Relaxed structures from a DFT study of a free-standing (001) film of 2 cation layers cut from polar orthorhombic (Pca21) HfO2; polar axis c, with 1 × (F⁻ added on the positive face and O replaced by F on the negative face) per 26 Å² cell, faces named by its polarization as cut

They can include metastable forms, forms that only their symmetry keeps from distorting, and reference structures, such as a clean host or a free molecule. Many lattices were held, and may come from another functional. Learned potentials proposed many of the starting structures, and made any amorphous part.

A film (2 F, 4 Hf and 7 O atoms), relaxed in r2SCAN+rVV10:
13
Lattice="5.0147 0 0 0 5.2247 0 0 0 19.4" pbc="T T F"
F 2.969 3.138 6.987
O 4.607 0.723 7.957
Hf 3.818 2.432 8.534
O 0.55 3.314 8.738
Hf 0.835 5.2 9.229
O 2.37 1.303 9.637
O 2.755 3.974 9.867
O 4.82 1.544 10.497
Hf 1.452 2.718 10.992
O 0.257 4.404 11.111
Hf 3.42 0.172 11.243
O 2.283 1.421 12.214
F 2.63 3.931 12.413

A film (2 F, 4 Hf and 7 O atoms), relaxed in r2SCAN+rVV10:
13
Lattice="5.0147 0 0 0 5.2247 0 0 0 19.2" pbc="T T F"
F 1.978 0.47 6.998
O 0.558 3.276 8.068
O 4.351 0.614 8.501
Hf 1.15 5.092 8.634
Hf 3.97 2.51 8.816
O 2.226 1.434 9.636
O 2.712 3.973 9.672
O 4.67 2.079 10.651
O 0.385 4.619 10.723
Hf 3.548 0.29 10.934
Hf 1.542 2.789 11.071
O 2.436 1.446 12.152
F 2.816 4.06 12.202
